Relaxed structures from a DFT study of these cases:
- interstitial O in Nb (Im-3m)
- a neutral Nb vacancy in Nb (Im-3m)
- O trapped at a vacancy in Nb (Im-3m)
- O migration by the interstitial mechanism in Nb (Im-3m)

They can include metastable forms, forms that only their symmetry keeps from distorting, and reference structures, such as a clean host or a free molecule. Many lattices were held, and may come from another functional. Learned potentials proposed many of the starting structures, and made any amorphous part.

A supercell (108 Nb and 1 O atoms), relaxed in r2SCAN:
109
Lattice="9.9616 -9.9616 0 0 9.9616 -9.9616 9.9616 0 9.9616" pbc="T T T"
Nb 7.891 1.657 -8.294
Nb 4.938 4.988 -8.301
Nb 1.685 8.317 -8.299
Nb 9.96 0.053 -6.689
Nb 9.962 -3.273 -6.63
Nb 6.55 3.353 -6.606
Nb 6.644 6.633 -6.643
Nb 3.322 6.654 -6.644
Nb 8.295 -1.656 -4.982
Nb 11.632 -1.655 -4.983
Nb 4.939 1.661 -4.973
Nb 8.277 1.66 -4.989
Nb 11.646 1.661 -4.993
Nb 1.65 4.993 -4.971
Nb 4.965 4.982 -4.975
Nb 8.298 4.976 -4.977
Nb 5 8.302 -4.979
Nb 9.962 -0.008 -3.364
Nb 9.968 3.327 -3.36
Nb 9.961 -6.632 -3.272
Nb 6.645 -3.318 -3.321
Nb 9.962 -3.32 -3.319
Nb 13.28 -3.322 -3.317
Nb 3.314 0.009 -3.314
Nb 6.642 0.003 -3.326
Nb 13.283 0.005 -3.33
Nb 16.605 0.004 -3.309
Nb 3.32 3.319 -3.311
Nb 6.647 3.313 -3.323
Nb 6.652 6.641 -3.318
Nb 8.292 -4.984 -1.654
Nb 11.629 -4.983 -1.656
Nb 4.997 -1.66 -1.663
Nb 8.313 -1.671 -1.666
Nb 11.611 -1.667 -1.67
Nb 14.927 -1.664 -1.66
Nb 5.022 1.661 -1.664
Nb 8.333 1.659 -1.688
Nb 11.598 1.658 -1.69
Nb 14.9 1.662 -1.664
Nb 5.007 4.981 -1.658
Nb 8.316 4.986 -1.662
Nb 11.615 4.987 -1.664
Nb 8.298 8.3 -1.652
Nb 1.684 1.662 -1.647
Nb 9.962 -3.366 -0.007
Nb 3.319 -3.31 0.005
Nb 6.64 -3.331 0.006
Nb 13.282 -3.328 0.003
Nb 16.609 -3.315 0.009
Nb 3.411 -0.031 -0.031
Nb 6.699 -0.015 -0.016
Nb 9.962 -0.01 -0.009
Nb 13.225 -0.017 -0.014
Nb 16.512 -0.033 -0.03
Nb 6.708 3.333 -0.01
Nb 9.963 3.329 -0.004
Nb 13.222 3.335 -0.011
Nb 16.512 3.349 -0.026
Nb 3.418 3.354 -0.031
Nb 9.968 6.684 -0.003
Nb 9.961 -9.912 0.052
Nb 9.963 -6.691 0.053
O 9.96 -8.3 1.661
Nb 12.031 -8.296 1.658
Nb 8.276 -4.994 1.662
Nb 11.646 -4.991 1.661
Nb 14.984 -4.974 1.662
Nb 5.024 -1.665 1.662
Nb 8.326 -1.692 1.659
Nb 11.59 -1.69 1.66
Nb 14.901 -1.665 1.661
Nb 18.239 -1.649 1.663
Nb 5.112 1.663 1.661
Nb 8.326 1.661 1.663
Nb 11.597 1.662 1.662
Nb 14.81 1.66 1.664
Nb 8.333 5.012 1.665
Nb 11.598 5.015 1.665
Nb 9.961 -6.69 3.274
Nb 9.956 -3.361 3.328
Nb 13.276 -3.324 3.314
Nb 16.604 -3.312 3.32
Nb 6.701 -0.012 3.335
Nb 9.96 -0.006 3.33
Nb 13.215 -0.011 3.334
Nb 6.699 3.339 3.338
Nb 9.962 3.333 3.334
Nb 13.224 3.337 3.34
Nb 13.373 -6.607 3.354
Nb 3.411 -0.027 3.35
Nb 16.505 -0.032 3.356
Nb 14.985 -8.301 4.989
Nb 11.626 -4.978 4.977
Nb 14.958 -4.976 4.983
Nb 18.274 -4.973 4.994
Nb 8.309 -1.665 4.988
Nb 11.608 -1.663 4.987
Nb 14.917 -1.659 4.981
Nb 8.325 1.664 5.016
Nb 11.59 1.664 5.014
Nb 13.28 -6.644 6.634
Nb 9.962 -3.32 6.643
Nb 13.272 -3.319 6.641
Nb 16.602 -6.645 6.655
Nb 9.956 -0.005 6.685
Nb 18.238 -8.3 8.318
Nb 14.924 -4.979 8.302
Nb 11.626 -1.653 8.302

A supercell (107 Nb and 1 O atoms), relaxed in r2SCAN:
108
Lattice="9.9616 -9.9616 0 0 9.9616 -9.9616 9.9616 0 9.9616" pbc="T T T"
Nb 8.351 1.604 -8.359
Nb 1.646 8.419 -8.417
Nb 4.98 4.976 -8.304
Nb 6.669 0 -6.67
Nb 9.928 3.291 -6.666
Nb 9.98 -0.002 -6.616
Nb 6.62 3.314 -6.641
Nb 3.305 6.641 -6.641
Nb 6.638 6.633 -6.633
Nb 8.29 -1.669 -5.014
Nb 11.629 -1.677 -5.026
Nb 4.98 1.659 -4.985
Nb 8.297 1.659 -5.011
Nb 11.632 1.673 -5.027
Nb 1.616 4.977 -4.977
Nb 4.946 4.976 -4.976
Nb 8.269 4.98 -4.979
Nb 4.981 8.303 -4.976
Nb 9.954 -3.331 -3.326
Nb 3.349 0.003 -3.299
Nb 6.697 0.002 -3.338
Nb 10.006 -0.006 -3.345
Nb 13.289 -0.001 -3.337
Nb 3.308 3.314 -3.315
Nb 6.649 3.323 -3.322
Nb 9.955 3.323 -3.321
Nb 13.262 3.329 -3.328
Nb 3.305 6.633 -3.326
Nb 6.621 6.641 -3.314
Nb 9.928 6.667 -3.289
Nb 8.285 -5.014 -1.67
Nb 11.627 -5.033 -1.677
Nb 5.067 -1.695 -1.699
Nb 8.367 -1.677 -1.677
Nb 11.651 -1.671 -1.663
Nb 14.962 -1.67 -1.672
Nb 5.078 1.695 -1.694
Nb 8.381 1.668 -1.667
Nb 11.651 1.663 -1.662
Nb 14.955 1.673 -1.673
Nb 4.981 4.985 -1.659
Nb 8.298 5.012 -1.659
Nb 11.632 5.028 -1.673
Nb 8.353 8.361 -1.603
Nb 1.648 1.544 -1.543
Nb 9.976 -6.622 -0.003
Nb 9.991 -3.352 -0.003
Nb 3.349 -3.298 0.002
Nb 6.69 -3.337 -0.001
Nb 13.284 -3.338 0
O 1.611 -0.002 0.003
Nb 3.751 0.005 -0.004
Nb 6.787 0 0.001
Nb 10.021 -0.004 0.005
Nb 13.304 0.003 -0.002
Nb 16.56 0.002 -0.002
Nb 3.349 3.299 -0.002
Nb 6.697 3.339 -0.001
Nb 10.006 3.347 0.007
Nb 13.289 3.338 0.001
Nb 9.98 6.618 0.003
Nb 6.669 6.67 0
Nb 11.608 -8.418 1.546
Nb 18.32 -1.611 1.612
Nb 8.285 -5.016 1.665
Nb 11.615 -5.028 1.667
Nb 14.934 -4.973 1.65
Nb 5.065 -1.693 1.694
Nb 8.364 -1.674 1.675
Nb 11.643 -1.665 1.665
Nb 14.954 -1.663 1.663
Nb 5.066 1.699 1.696
Nb 8.366 1.678 1.678
Nb 11.649 1.664 1.672
Nb 14.961 1.672 1.67
Nb 8.29 5.016 1.669
Nb 11.629 5.027 1.678
Nb 13.255 -6.634 3.312
Nb 16.593 -6.627 3.325
Nb 9.947 -3.325 3.326
Nb 13.253 -3.321 3.321
Nb 16.566 -3.311 3.311
Nb 19.895 -3.296 3.297
Nb 3.348 -0.002 3.299
Nb 6.69 0.002 3.338
Nb 13.283 0 3.338
Nb 9.953 3.328 3.332
Nb 13.266 3.326 3.329
Nb 9.99 0.004 3.353
Nb 14.932 -8.299 4.98
Nb 11.57 -4.981 4.981
Nb 14.892 -4.973 4.973
Nb 18.222 -4.974 4.975
Nb 8.285 -1.664 5.017
Nb 11.615 -1.667 5.029
Nb 14.934 -1.65 4.974
Nb 8.284 1.67 5.015
Nb 11.626 1.677 5.033
Nb 16.572 -6.638 6.638
Nb 13.256 -3.311 6.635
Nb 16.593 -3.324 6.627
Nb 9.976 0.004 6.623
Nb 16.623 -9.953 6.666
Nb 19.886 -6.666 6.667
Nb 14.933 -4.979 8.299
Nb 18.307 -8.35 8.351
Nb 11.608 -1.545 8.419
Nb 16.622 -6.665 9.953
